Relaxed point defects in Lu3CuGeS7 (P63)

Each is one defect in a periodic cell, named by the atoms that it adds and removes. Nearby atoms may have rearranged, and its site needn't be the most stable one. Unless it was free, the lattice is the bulk crystal's, which may come from another functional.

One S vacancy (Cu4Ge4Lu12S27, charge +2), relaxed in r2SCAN:
47
Lattice="9.5959 0 0 4.7979 8.3103 0 0 0 11.8775" pbc="T T T"
S 7.636 0.882 0.328
S 1.786 1.308 0.394
S 5.082 6.091 0.463
Cu 4.819 8.268 0.606
S 9.833 7.556 1.418
S 11.231 4.384 1.487
S 4.779 2.81 1.728
Ge 10.492 5.986 2.793
Lu 6.753 1.281 2.862
Lu 2.423 1.761 2.975
Lu 4.969 5.301 3.068
S 9.328 2.183 3.256
S 6.742 7.287 3.277
Cu 9.587 0.005 3.405
S 12.448 7.063 3.526
S 4.579 0.742 4.438
S 6.617 3.59 4.425
S 3.118 3.894 4.517
S 9.601 5.548 4.745
Ge 4.798 2.73 5.412
Lu 9.23 2.96 5.881
Lu 7.513 7.083 5.878
S 1.775 1.253 6.231
S 4.951 6.122 6.235
Lu 11.885 6.566 6.18
S 7.574 0.939 6.34
Cu 9.565 0.001 6.401
S 7.715 4.706 7.428
S 11.129 4.321 7.49
S 9.703 7.54 7.521
S 4.799 2.742 7.63
Ge 9.507 5.52 8.458
Lu 2.444 1.792 8.783
Lu 5.197 5.274 8.793
Lu 6.835 1.237 8.895
S 12.574 7.01 9.151
S 6.774 7.394 9.232
S 9.417 2.134 9.253
Cu 4.771 8.254 9.46
S 4.564 0.802 10.414
S 3.213 3.971 10.359
S 6.666 3.598 10.506
S 9.532 5.506 10.696
Ge 4.794 2.795 11.392
Lu 9.301 2.882 11.741
Lu 12.028 6.467 11.658
Lu 7.547 7.253 11.737

One S vacancy (Cu4Ge4Lu12S27, charge -2), relaxed in r2SCAN:
47
Lattice="9.5959 0 0 4.7979 8.3103 0 0 0 11.8775" pbc="T T T"
Lu 9.414 2.968 0.107
Lu 11.827 6.519 0.129
S 7.653 0.954 0.415
S 1.824 1.257 0.421
S 5.09 6.08 0.456
Cu 4.815 8.258 0.58
S 11.287 4.35 1.626
S 9.789 7.576 1.588
S 4.831 2.817 1.669
Ge 9.258 5.369 2.281
Lu 6.805 1.231 2.906
Lu 2.462 1.797 2.943
Lu 4.985 5.376 3.005
S 9.404 2.204 3.279
S 12.56 7.092 3.347
S 6.774 7.334 3.332
Cu 9.595 0.014 3.471
S 4.61 0.807 4.394
S 6.628 3.628 4.363
S 3.187 3.921 4.428
S 9.61 5.572 4.624
Ge 4.831 2.778 5.392
Lu 9.275 3.135 5.852
Lu 11.831 6.525 5.889
Lu 7.647 6.985 5.908
S 1.85 1.196 6.224
S 7.652 1.005 6.284
S 4.905 6.127 6.272
Cu 0.011 0.014 6.45
S 11.274 4.291 7.258
S 9.835 7.605 7.314
S 7.734 4.712 7.376
S 4.833 2.775 7.613
Ge 9.675 5.534 8.548
Lu 2.438 1.827 8.722
Lu 6.855 1.212 8.816
Lu 5.181 5.308 8.798
S 6.792 7.387 9.285
S 9.46 2.186 9.368
S 12.536 7.057 9.407
Cu 4.783 8.282 9.521
S 4.566 0.784 10.334
S 3.188 3.967 10.325
S 6.639 3.57 10.41
S 9.428 5.455 11.183
Ge 4.783 2.776 11.319
Lu 7.617 7.174 11.873

One S vacancy (Cu4Ge4Lu12S27, charge +1, atomic moments summing to 0.7 μB), relaxed in r2SCAN:
47
Lattice="9.5959 0 0 4.7979 8.3103 0 0 0 11.8775" pbc="T T T"
S 7.649 0.891 0.327
S 1.808 1.253 0.353
S 5.087 6.075 0.464
Cu 4.817 8.249 0.599
S 11.263 4.286 1.339
S 9.849 7.512 1.387
S 4.801 2.816 1.719
Ge 10.506 5.873 2.819
Lu 6.763 1.256 2.853
Lu 2.427 1.798 2.913
Lu 4.961 5.35 3.066
S 9.344 2.236 3.251
S 6.754 7.309 3.28
Cu 9.61 0.056 3.437
S 12.511 7.114 3.529
S 4.563 0.757 4.415
S 6.597 3.6 4.411
S 3.089 3.918 4.488
S 9.522 5.562 4.892
Ge 4.771 2.744 5.386
Lu 9.238 3.001 5.89
Lu 7.494 7.062 5.903
Lu 11.846 6.587 6.153
S 7.567 0.963 6.348
S 1.768 1.251 6.255
S 4.926 6.119 6.258
Cu 9.551 0.008 6.419
S 11.136 4.328 7.506
S 7.683 4.684 7.477
S 9.684 7.552 7.538
S 4.785 2.747 7.611
Ge 9.497 5.519 8.451
Lu 2.454 1.78 8.787
Lu 5.195 5.278 8.8
Lu 6.847 1.258 8.901
S 12.556 7.025 9.168
S 9.432 2.135 9.26
S 6.772 7.386 9.26
Cu 4.766 8.25 9.467
S 3.23 3.972 10.327
S 4.576 0.81 10.386
S 6.667 3.601 10.5
S 9.531 5.495 10.683
Ge 4.797 2.792 11.383
Lu 11.999 6.444 11.678
Lu 9.353 2.878 11.756
Lu 7.583 7.211 11.774

One Lu vacancy (Cu4Ge4Lu11S28, charge -3), relaxed in r2SCAN:
47
Lattice="9.5959 0 0 4.7979 8.3103 0 0 0 11.8775" pbc="T T T"
Lu 11.906 6.534 -0.001
Lu 7.542 6.973 0.004
S 7.551 0.832 0.306
S 1.94 1.115 0.388
S 4.95 6.156 0.374
Cu 9.598 0.097 0.502
S 9.77 7.432 1.521
S 11.299 4.366 1.571
S 7.683 4.678 1.566
S 4.806 2.76 1.677
Ge 9.569 5.405 2.446
Lu 6.936 1.283 2.808
Lu 2.411 1.821 2.826
Lu 5.206 5.32 2.888
S 12.602 7.105 3.375
S 6.788 7.395 3.398
S 9.448 2.196 3.492
Cu 0.019 0.014 3.608
S 4.628 0.809 4.377
S 3.227 3.968 4.431
S 6.647 3.59 4.511
S 9.593 5.511 4.698
Ge 4.806 2.762 5.426
Lu 11.939 6.563 5.876
Lu 7.562 7.065 5.904
Lu 9.284 2.941 6.092
S 7.594 0.896 6.344
S 4.967 6.133 6.345
S 1.88 1.231 6.364
Cu 0.029 0.018 6.516
S 11.231 4.418 7.439
S 9.799 7.556 7.388
S 7.769 4.778 7.479
S 4.787 2.755 7.648
Ge 9.61 5.601 8.453
Lu 6.878 1.253 8.936
Lu 2.375 1.784 8.943
Lu 5.094 5.317 8.911
S 9.375 2.19 9.033
S 12.578 7.052 9.294
S 6.758 7.375 9.305
Cu 9.575 0.027 9.366
S 4.594 0.8 10.367
S 6.6 3.625 10.384
S 3.142 3.954 10.402
S 9.61 5.585 10.623
Ge 4.796 2.79 11.33

One Lu vacancy (Cu4Ge4Lu11S28, charge -2, atomic moments summing to 0.8 μB), relaxed in r2SCAN:
47
Lattice="9.5959 0 0 4.7979 8.3103 0 0 0 11.8775" pbc="T T T"
S 7.537 0.877 0.321
S 1.89 1.06 0.42
S 4.981 6.213 0.383
Cu 9.513 0.112 0.542
S 9.827 7.443 1.499
S 11.313 4.349 1.576
S 7.699 4.709 1.558
S 4.793 2.772 1.684
Ge 9.592 5.413 2.448
Lu 6.916 1.281 2.88
Lu 2.411 1.824 2.895
Lu 5.211 5.334 2.933
S 12.618 7.101 3.373
S 6.795 7.407 3.401
S 9.435 2.198 3.472
Cu 0.024 0.02 3.658
S 4.619 0.807 4.393
S 3.226 3.974 4.444
S 6.649 3.591 4.513
S 9.6 5.519 4.692
Ge 4.805 2.766 5.432
Lu 11.943 6.548 5.872
Lu 7.57 7.073 5.913
Lu 9.276 2.946 6.08
S 7.587 0.891 6.31
S 1.872 1.243 6.333
S 4.977 6.134 6.332
Cu 0.025 0.02 6.504
S 11.234 4.405 7.441
S 9.816 7.558 7.398
S 7.768 4.78 7.476
S 4.783 2.759 7.651
Ge 9.614 5.595 8.441
Lu 6.856 1.241 8.893
Lu 2.359 1.812 8.901
Lu 5.111 5.311 8.887
S 9.357 2.178 9.024
Cu 9.577 0.018 9.332
S 12.581 7.049 9.297
S 6.765 7.385 9.286
S 4.556 0.804 10.378
S 6.603 3.611 10.389
S 3.148 3.972 10.425
S 9.611 5.536 10.611
Ge 4.799 2.792 11.34
Lu 11.884 6.436 11.827
Lu 7.621 6.962 11.834

One Ge vacancy (Cu4Ge3Lu12S28, charge -4), relaxed in r2SCAN:
47
Lattice="9.5959 0 0 4.7979 8.3103 0 0 0 11.8775" pbc="T T T"
Lu 9.268 3.141 0.233
Lu 11.807 6.495 0.231
S 7.65 0.991 0.333
S 1.87 1.191 0.298
S 4.893 6.133 0.328
Lu 7.667 6.978 0.269
Cu 0.02 0.019 0.507
S 11.279 4.282 1.487
S 7.653 4.692 1.537
S 9.836 7.642 1.505
S 4.799 2.763 1.655
Lu 2.395 1.953 2.74
Lu 6.721 1.101 2.774
Lu 5.292 5.262 2.763
S 9.381 2.156 3.283
S 12.598 7.023 3.301
S 6.798 7.411 3.263
Cu 4.794 8.284 3.47
S 4.538 0.79 4.412
S 6.641 3.526 4.448
S 3.233 3.979 4.409
S 9.587 5.535 4.708
Ge 4.794 2.756 5.42
Lu 9.268 3.122 5.79
Lu 11.805 6.484 5.777
Lu 7.648 6.994 5.782
S 7.62 0.949 6.348
S 4.942 6.141 6.348
S 1.838 1.229 6.37
Cu 9.606 0.023 6.527
S 11.199 4.345 7.462
S 7.738 4.732 7.49
S 9.795 7.55 7.459
S 4.789 2.756 7.635
Ge 9.589 5.554 8.427
Lu 6.907 1.234 8.902
Lu 2.422 1.707 8.925
Lu 5.114 5.363 8.902
S 9.437 2.178 9.404
S 12.545 7.06 9.418
S 6.786 7.352 9.423
Cu 4.785 8.284 9.527
S 4.642 0.789 10.325
S 3.205 3.915 10.313
S 6.618 3.6 10.354
S 9.593 5.542 10.658
Ge 4.811 2.761 11.316

One Ge vacancy (Cu4Ge3Lu12S28, charge -3, atomic moments summing to 0.7 μB), relaxed in r2SCAN:
47
Lattice="9.5959 0 0 4.7979 8.3103 0 0 0 11.8775" pbc="T T T"
Lu 9.314 3.09 0.173
Lu 11.827 6.478 0.189
Lu 7.698 7.049 0.18
S 1.828 1.201 0.318
S 7.65 0.934 0.363
S 4.926 6.085 0.363
Cu 4.816 8.264 0.504
S 11.228 4.292 1.499
S 7.683 4.743 1.485
S 9.838 7.624 1.495
S 4.818 2.79 1.671
Lu 6.734 1.106 2.83
Lu 2.393 1.949 2.778
Lu 5.218 5.305 2.859
S 9.361 2.164 3.267
S 12.605 7.023 3.316
S 6.796 7.409 3.26
Cu 4.802 8.297 3.472
S 4.532 0.79 4.417
S 6.631 3.537 4.447
S 3.211 3.975 4.433
S 9.589 5.542 4.697
Ge 4.789 2.755 5.426
Lu 9.269 3.133 5.791
Lu 11.803 6.482 5.796
Lu 7.66 7 5.787
S 7.619 0.954 6.334
S 1.832 1.235 6.348
S 4.95 6.141 6.331
Cu 9.604 0.024 6.521
S 11.199 4.34 7.464
S 7.738 4.734 7.491
S 9.802 7.555 7.469
S 4.795 2.759 7.641
Ge 9.591 5.553 8.422
Lu 6.892 1.219 8.885
Lu 2.424 1.727 8.891
Lu 5.127 5.356 8.882
S 9.428 2.17 9.392
S 12.558 7.053 9.411
S 6.79 7.359 9.402
Cu 4.792 8.281 9.523
S 4.619 0.793 10.344
S 3.202 3.924 10.325
S 6.628 3.587 10.388
S 9.604 5.531 10.649
Ge 4.8 2.768 11.33

One interstitial S atom (Cu4Ge4Lu12S29, charge -2), relaxed in r2SCAN:
49
Lattice="9.5959 0 0 4.7979 8.3103 0 0 0 11.8775" pbc="T T T"
Lu 12.013 6.312 0.047
Cu 9.388 0.008 0.159
S 7.465 0.986 0.528
S 5.085 6.204 0.451
S 2.686 1.042 0.907
S 11.134 4.153 1.484
S 9.878 7.387 1.454
S 7.696 4.738 1.554
S 4.875 2.868 2.273
Ge 9.609 5.443 2.465
Lu 6.906 1.334 3.143
Lu 5.205 5.324 3.078
S 12.621 7.05 3.326
Lu 2.532 1.795 3.391
S 9.471 2.152 3.483
S 6.848 7.359 3.573
Cu 4.845 8.272 3.604
S 4.69 0.746 4.647
S 6.77 3.66 4.694
S 3.222 4.048 4.65
S 9.624 5.517 4.696
Ge 4.889 2.807 5.491
Lu 11.985 6.479 5.853
Lu 9.288 2.951 6.035
Lu 7.558 7.027 6.09
S 7.619 0.865 6.267
S 1.863 1.255 6.305
S 4.974 6.115 6.394
Cu 4.838 8.309 6.493
S 11.293 4.348 7.435
S 9.91 7.45 7.379
S 7.847 4.698 7.459
S 4.824 2.777 7.69
Ge 9.671 5.5 8.416
Lu 6.745 1.16 8.828
Lu 2.48 1.883 8.878
S 9.32 2.158 9.014
Lu 5.064 5.241 8.969
S 6.782 7.264 9.08
Cu 4.817 8.287 9.306
S 12.577 7.065 9.417
S 4.5 0.596 10.124
S 6.645 3.545 10.299
S 3.234 3.951 10.446
S 9.663 5.489 10.632
S 1.309 1.437 11.307
Ge 4.819 2.499 11.609
Lu 8.87 3.082 11.664
Lu 7.662 7.009 11.651

One interstitial S atom (Cu4Ge4Lu12S29, charge -1, atomic moments summing to 0.7 μB), loosely relaxed in r2SCAN:
49
Lattice="9.5959 0 0 4.7979 8.3103 0 0 0 11.8775" pbc="T T T"
Lu 12 6.359 0.073
Cu 14.214 8.294 0.158
S 5.091 6.182 0.421
S 7.487 0.946 0.491
S 2.707 1.088 0.902
S 11.136 4.164 1.496
S 9.873 7.401 1.487
S 7.713 4.752 1.57
S 4.929 2.862 2.066
Ge 9.618 5.451 2.492
Lu 5.235 5.334 3.025
Lu 6.905 1.276 3.09
S 12.625 7.021 3.319
Lu 2.478 1.793 3.393
S 9.442 2.135 3.459
S 6.844 7.364 3.561
Cu 4.836 8.258 3.601
S 4.684 0.769 4.603
S 6.746 3.635 4.64
S 3.269 4.034 4.595
S 9.625 5.503 4.717
Ge 4.894 2.796 5.508
Lu 11.988 6.474 5.861
Lu 9.259 2.948 6.023
Lu 7.546 7.024 6.09
S 7.609 0.855 6.271
S 1.849 1.258 6.292
S 4.977 6.113 6.403
Cu 4.829 8.306 6.491
S 11.277 4.337 7.449
S 9.895 7.465 7.408
S 7.815 4.69 7.496
S 4.823 2.769 7.705
Ge 9.657 5.504 8.422
Lu 6.776 1.144 8.839
Lu 2.456 1.857 8.865
S 9.3 2.161 9.042
Lu 5.102 5.274 8.969
S 6.815 7.309 9.095
Cu 4.822 8.286 9.306
S 12.596 7.04 9.417
S 4.546 0.66 10.228
S 6.595 3.518 10.396
S 3.237 3.949 10.466
S 9.656 5.496 10.637
S 1.313 1.429 11.315
Ge 4.762 2.577 11.568
Lu 8.901 3.076 11.712
Lu 7.658 7.017 11.705

One interstitial Lu atom (Cu4Ge4Lu13S28, charge +3), loosely relaxed in r2SCAN:
49
Lattice="9.5959 0 0 4.7979 8.3103 0 0 0 11.8775" pbc="T T T"
S 1.691 1.274 0.359
S 7.615 0.898 0.45
S 4.898 6.117 0.504
S 11.157 4.354 1.453
S 9.845 7.533 1.546
S 7.738 4.742 1.575
S 4.863 2.823 1.712
Lu 9.533 0.012 1.94
Ge 9.595 5.535 2.522
Lu 2.564 2.076 2.762
Lu 6.638 1.196 3.07
Lu 5.091 5.216 3.124
S 6.739 7.353 3.333
S 9.36 2.184 3.399
S 12.595 7.069 3.392
Cu 0.923 0.648 4.489
S 4.392 0.793 4.459
S 3.081 3.967 4.533
S 6.564 3.519 4.57
S 9.565 5.52 4.722
Ge 4.685 2.741 5.495
Lu 11.877 6.506 5.936
Lu 7.54 7.035 5.914
Lu 9.171 2.996 6.016
S 7.491 0.913 6.25
S 4.947 6.074 6.233
S 1.711 1.169 6.477
Cu 14.225 8.226 6.54
S 9.725 7.558 7.447
S 11.151 4.346 7.457
S 7.68 4.76 7.483
S 4.678 2.735 7.693
Ge 9.543 5.562 8.384
Lu 6.717 1.205 8.815
Lu 5.085 5.282 8.802
Cu 9.453 0.035 8.983
Lu 2.373 1.814 8.964
S 9.305 2.208 9.207
S 12.52 7.021 9.217
S 6.687 7.379 9.355
S 6.605 3.579 10.401
S 3.165 3.978 10.438
S 4.536 0.768 10.462
S 9.601 5.524 10.601
Cu 5.318 7.963 11.172
Ge 4.789 2.785 11.37
Lu 9.122 3.059 11.754
Lu 11.895 6.497 11.768
Lu 7.764 7.002 11.86

One interstitial Ge atom (Cu4Ge5Lu12S28, charge +4), loosely relaxed in r2SCAN:
49
Lattice="9.5959 0 0 4.7979 8.3103 0 0 0 11.8775" pbc="T T T"
Lu 7.764 7.141 0.051
S 1.855 1.378 0.358
S 7.757 0.834 0.553
S 4.818 6.195 0.591
S 11.215 4.388 1.476
S 9.928 7.557 1.538
S 7.765 4.781 1.555
S 4.827 2.797 1.74
Ge 14.089 8.094 1.927
Ge 9.629 5.564 2.501
Lu 2.469 1.974 2.878
Lu 6.66 1.25 3.105
Lu 5.164 5.177 3.117
S 6.766 7.407 3.168
S 9.324 2.222 3.263
S 12.657 7.083 3.42
Cu 0.317 0.265 4.156
S 4.427 0.785 4.47
S 3.12 3.996 4.519
S 6.589 3.53 4.595
S 9.6 5.558 4.703
Ge 4.689 2.748 5.497
Lu 7.538 7.092 5.848
Lu 9.176 3.003 5.942
Lu 11.906 6.502 6.097
S 7.516 0.909 6.229
S 4.982 6.125 6.231
S 1.701 1.237 6.278
Cu 14.301 8.297 6.568
S 7.658 4.767 7.445
S 11.102 4.317 7.468
S 9.67 7.565 7.458
S 4.678 2.737 7.692
Ge 9.497 5.555 8.38
Lu 6.741 1.237 8.769
Lu 5.172 5.256 8.783
Lu 2.366 1.778 8.907
S 12.489 6.979 9.106
Cu 14.239 8.282 9.166
S 9.323 2.162 9.261
S 6.641 7.409 9.477
S 3.236 3.99 10.403
S 4.634 0.742 10.466
S 6.655 3.542 10.473
S 9.508 5.521 10.597
Ge 4.809 2.759 11.394
Cu 5.189 8.243 11.505
Lu 11.798 6.43 11.634
Lu 9.243 3.09 11.828

One interstitial Ge atom (Cu4Ge5Lu12S28, charge +2), loosely relaxed in r2SCAN:
49
Lattice="9.5959 0 0 4.7979 8.3103 0 0 0 11.8775" pbc="T T T"
S 1.759 1.309 0.265
S 5 6.182 0.329
S 7.578 0.924 0.359
Cu 9.599 0.055 0.629
S 11.075 4.647 1.275
S 7.682 4.726 1.464
S 9.569 7.582 1.581
S 4.788 2.749 1.702
Lu 2.103 2.597 2.536
Ge 9.436 5.525 2.531
Lu 6.959 1.215 2.933
Lu 5.126 5.201 2.872
Ge 3.391 0.333 3.091
S 12.656 7.039 3.322
S 9.364 2.155 3.374
Cu 4.93 8.284 3.519
S 6.76 7.047 3.754
S 6.648 3.534 4.472
S 3.249 3.914 4.485
S 4.98 0.528 4.71
S 9.637 5.473 4.718
Ge 4.859 2.701 5.439
Lu 11.956 6.582 5.898
Lu 9.333 2.941 6
S 7.672 0.922 6.337
S 1.876 1.226 6.313
Lu 7.474 6.978 6.308
S 4.932 6.086 6.366
Cu 4.856 8.293 6.478
S 11.266 4.359 7.429
S 7.802 4.613 7.542
S 9.837 7.496 7.487
S 4.808 2.728 7.646
Ge 9.645 5.503 8.426
Lu 6.841 1.23 8.842
Lu 2.449 1.809 8.841
Lu 5.091 5.278 8.865
S 6.793 7.357 9.134
S 9.412 2.164 9.194
S 12.609 7.058 9.198
Cu 4.819 8.295 9.4
S 4.586 0.757 10.389
S 6.626 3.575 10.414
S 3.188 3.955 10.405
S 9.619 5.573 10.625
Ge 4.793 2.746 11.361
Lu 7.499 7.087 11.643
Lu 9.149 3.015 11.675
Lu 12.056 6.646 11.664

One interstitial Ge atom (Cu4Ge5Lu12S28, charge +3, atomic moments summing to 0.8 μB), loosely relaxed in r2SCAN:
49
Lattice="9.5959 0 0 4.7979 8.3103 0 0 0 11.8775" pbc="T T T"
Lu 7.78 7.044 0.007
S 7.655 0.905 0.493
S 1.662 1.218 0.494
S 4.886 6.205 0.506
Ge 9.509 0.025 1.524
S 11.155 4.324 1.522
S 7.729 4.761 1.567
S 9.858 7.53 1.562
S 4.746 2.774 1.805
Ge 9.587 5.534 2.543
Lu 6.752 1.251 3.096
Lu 2.42 1.841 3.119
Lu 5.119 5.275 3.118
S 9.36 2.21 3.447
S 6.795 7.384 3.38
S 12.526 7.038 3.455
Cu 14.364 8.295 3.851
S 4.543 0.774 4.539
S 6.612 3.578 4.583
S 3.155 3.98 4.551
S 9.575 5.547 4.747
Ge 4.758 2.767 5.505
Lu 7.554 7.101 5.931
Lu 9.205 3.031 6.004
Lu 11.892 6.551 5.995
S 7.56 0.934 6.335
S 1.79 1.296 6.291
S 4.965 6.149 6.283
Cu 9.579 0.037 6.352
S 11.166 4.372 7.479
S 7.694 4.773 7.506
S 9.742 7.585 7.491
S 4.743 2.776 7.712
Ge 9.55 5.577 8.399
Cu 9.449 0.024 8.823
Lu 2.403 1.844 8.833
Lu 5.111 5.286 8.835
Lu 6.731 1.227 8.871
S 9.348 2.189 9.266
S 12.53 7.03 9.286
S 6.723 7.415 9.302
S 4.513 0.785 10.492
S 6.589 3.572 10.507
S 3.157 3.967 10.47
S 9.577 5.53 10.617
Cu 5.324 8.01 11.02
Ge 4.747 2.774 11.472
Lu 9.17 3.113 11.802
Lu 11.838 6.429 11.799

One interstitial Ge atom (Cu4Ge5Lu12S28, charge +1, atomic moments summing to 0.7 μB), loosely relaxed in r2SCAN:
49
Lattice="9.5959 0 0 4.7979 8.3103 0 0 0 11.8775" pbc="T T T"
S 1.773 1.279 0.256
S 4.96 6.183 0.313
S 7.579 0.942 0.356
Cu 9.592 0.059 0.615
S 11.115 4.589 1.184
S 7.64 4.692 1.388
S 9.582 7.552 1.518
S 4.792 2.749 1.703
Lu 2.117 2.595 2.523
Ge 9.437 5.449 2.586
Lu 5.13 5.205 2.839
Lu 6.966 1.241 2.921
Ge 3.431 0.315 3.017
S 12.638 7.055 3.337
S 9.376 2.177 3.398
Cu 4.921 8.291 3.531
S 6.76 7.052 3.728
S 6.642 3.555 4.457
S 3.238 3.937 4.47
S 4.985 0.524 4.681
S 9.59 5.518 4.942
Ge 4.85 2.704 5.416
Lu 11.911 6.602 5.922
Lu 9.367 2.98 6.033
S 7.682 0.947 6.34
S 1.896 1.219 6.321
Lu 7.491 6.941 6.288
S 4.92 6.094 6.368
Cu 4.863 8.303 6.473
S 11.295 4.358 7.483
S 9.827 7.53 7.527
S 4.809 2.737 7.634
S 7.788 4.604 7.586
Ge 9.647 5.513 8.425
Lu 6.845 1.237 8.839
Lu 2.466 1.794 8.852
Lu 5.084 5.277 8.858
S 6.791 7.347 9.148
S 9.424 2.162 9.198
S 12.601 7.066 9.217
Cu 4.82 8.293 9.396
S 4.6 0.756 10.374
S 6.619 3.571 10.387
S 3.205 3.943 10.38
S 9.611 5.583 10.616
Ge 4.799 2.739 11.357
Lu 9.155 3.041 11.678
Lu 12.011 6.653 11.689
Lu 7.494 7.041 11.671

S in place of one Lu atom (Cu4Ge4Lu11S29, charge +1), loosely relaxed in r2SCAN:
48
Lattice="9.5959 0 0 4.7979 8.3103 0 0 0 11.8775" pbc="T T T"
S 7.5 0.92 0.37
S 2.092 1.033 0.36
S 4.968 6.344 0.431
Cu 9.636 0.247 0.538
S 9.933 7.505 1.424
S 11.327 4.333 1.566
S 7.733 4.773 1.584
S 4.831 2.809 1.71
Ge 9.649 5.49 2.424
Lu 2.45 1.847 2.892
Lu 5.153 5.409 2.991
Lu 6.838 1.286 3.099
S 9.408 2.212 3.293
S 12.598 7.133 3.414
S 6.789 7.457 3.4
Cu 9.609 0.061 3.636
S 4.537 0.821 4.462
S 6.6 3.637 4.525
S 3.154 3.99 4.469
S 9.594 5.601 4.657
Ge 4.745 2.803 5.439
Lu 9.263 3.076 5.793
Lu 11.921 6.512 5.897
Lu 7.51 7.111 5.936
S 7.589 1.001 6.279
S 4.954 6.159 6.283
S 1.765 1.276 6.476
Cu 9.544 0.042 6.573
S 7.762 4.711 7.448
S 9.797 7.558 7.409
S 11.138 4.308 7.46
S 4.725 2.769 7.651
Ge 9.579 5.571 8.417
Lu 6.689 1.205 8.754
Lu 5.125 5.274 8.791
Lu 2.485 1.739 8.986
S 12.54 7.044 9.24
S 6.787 7.352 9.257
Cu 4.775 8.212 9.402
S 9.346 2.07 9.662
S 4.623 0.789 10.403
S 6.588 3.622 10.357
S 3.188 3.974 10.404
S 9.609 5.453 10.591
Ge 4.818 2.806 11.371
S 9.019 2.271 11.715
Lu 11.911 6.274 11.749
Lu 7.665 6.872 11.792

S in place of one Lu atom (Cu4Ge4Lu11S29, charge -1), loosely relaxed in r2SCAN:
48
Lattice="9.5959 0 0 4.7979 8.3103 0 0 0 11.8775" pbc="T T T"
S 9.278 1.88 0.031
S 4.985 6.086 0.318
S 1.897 1.107 0.499
S 7.561 0.775 0.562
Cu 4.842 8.218 0.809
S 7.709 4.74 1.544
S 9.849 7.475 1.461
S 11.316 4.341 1.614
S 4.798 2.722 1.713
Ge 9.595 5.453 2.437
Lu 5.207 5.338 2.876
Lu 2.403 1.875 3.05
Lu 6.922 1.304 3.181
S 12.64 7.095 3.363
S 6.796 7.425 3.381
S 9.418 2.235 3.495
Cu 0.032 0.04 3.641
S 4.573 0.862 4.458
S 3.224 4.055 4.456
S 6.624 3.691 4.558
S 9.588 5.576 4.677
Ge 4.78 2.848 5.458
Lu 11.953 6.536 5.852
Lu 7.538 7.115 5.905
S 7.525 0.92 6.129
Lu 9.228 3.032 6.059
S 1.845 1.299 6.222
S 4.957 6.205 6.403
Cu 9.574 0.097 6.484
S 11.235 4.446 7.438
S 9.811 7.589 7.393
S 7.736 4.867 7.48
S 4.741 2.827 7.661
Ge 9.605 5.621 8.431
Lu 6.751 1.225 8.722
S 9.275 2.212 8.725
Lu 2.334 1.855 8.779
Lu 5.111 5.361 8.953
Cu 9.531 0.102 9.29
S 6.725 7.47 9.311
S 12.553 7.122 9.354
S 4.537 0.785 10.373
S 6.608 3.526 10.376
S 3.129 3.93 10.423
S 9.596 5.471 10.6
Ge 4.794 2.759 11.359
Lu 11.88 6.324 11.806
Lu 7.654 6.924 11.795

S in place of one Lu atom (Cu4Ge4Lu11S29, charge -3), loosely relaxed in r2SCAN:
48
Lattice="9.5959 0 0 4.7979 8.3103 0 0 0 11.8775" pbc="T T T"
S 4.941 6.238 0.326
S 2.132 1.162 0.429
Cu 0.306 0.046 0.9
S 8.3 1.553 0.922
S 9.927 7.449 1.485
S 11.299 4.354 1.595
S 7.692 4.842 1.561
S 4.91 2.786 1.705
Ge 9.601 5.478 2.461
Lu 5.217 5.395 2.847
Lu 2.488 1.877 2.858
Lu 7.024 1.343 3.194
S 12.667 7.128 3.442
S 6.833 7.455 3.407
Cu 0.076 0.079 3.639
S 9.546 2.284 3.612
S 4.603 0.866 4.429
S 3.245 4.047 4.424
S 6.655 3.697 4.554
S 9.615 5.575 4.714
Ge 4.798 2.845 5.431
Lu 11.998 6.529 5.931
Lu 7.564 7.109 5.922
Lu 9.278 2.988 6.139
S 7.576 0.924 6.2
S 1.878 1.272 6.349
S 5.024 6.173 6.322
Cu 9.614 0.06 6.453
S 9.817 7.571 7.379
S 11.215 4.388 7.453
S 7.762 4.822 7.478
S 4.759 2.807 7.633
Ge 9.608 5.617 8.439
Lu 6.799 1.236 8.836
Lu 2.288 1.873 8.897
Lu 5.119 5.333 8.894
S 9.289 2.177 8.993
S 12.584 6.965 9.08
Cu 9.528 0.009 9.214
S 6.735 7.414 9.279
S 4.424 0.825 10.208
S 6.581 3.623 10.346
S 3.18 3.959 10.424
S 9.583 5.511 10.599
Ge 4.84 2.71 11.343
S 6.997 0.685 11.483
Lu 11.899 6.313 11.726
Lu 7.652 7.058 11.827

S in place of one Lu atom (Cu4Ge4Lu11S29, charge -5), relaxed in r2SCAN:
48
Lattice="9.5959 0 0 4.7979 8.3103 0 0 0 11.8775" pbc="T T T"
S 4.924 6.316 0.339
S 2.284 1.18 0.511
Cu 0.396 0.132 0.928
S 8.269 1.529 0.945
S 9.956 7.446 1.419
S 7.674 4.888 1.516
S 11.322 4.35 1.591
S 4.957 2.902 2.138
Ge 9.601 5.491 2.411
Lu 5.186 5.398 2.878
Lu 2.57 1.908 2.957
Lu 6.983 1.449 3.251
S 6.825 7.476 3.437
S 12.641 7.183 3.475
Cu 9.66 0.115 3.642
S 9.557 2.323 3.604
S 4.614 0.844 4.524
S 3.218 4.115 4.529
S 6.723 3.761 4.682
S 9.606 5.606 4.667
Ge 4.817 2.878 5.427
Lu 7.546 7.075 5.927
Lu 11.996 6.519 5.955
Lu 9.244 2.999 6.123
S 7.564 0.942 6.206
S 1.883 1.266 6.31
Cu 9.605 0.078 6.448
S 5.014 6.186 6.358
S 9.808 7.497 7.286
S 11.196 4.364 7.399
S 7.772 4.811 7.454
S 4.752 2.825 7.622
Ge 9.612 5.587 8.424
Lu 6.772 1.313 8.843
Lu 2.348 1.885 8.855
Lu 5.067 5.261 8.941
S 9.332 2.172 8.966
S 12.513 6.983 9
Cu 9.475 -0.001 9.174
S 6.664 7.368 9.24
S 4.41 0.636 9.947
S 6.554 3.605 10.272
S 3.137 3.952 10.345
S 9.551 5.433 10.586
S 7.053 0.62 11.435
Ge 4.822 2.473 11.451
Lu 11.889 6.228 11.629
Lu 7.696 7.088 11.717
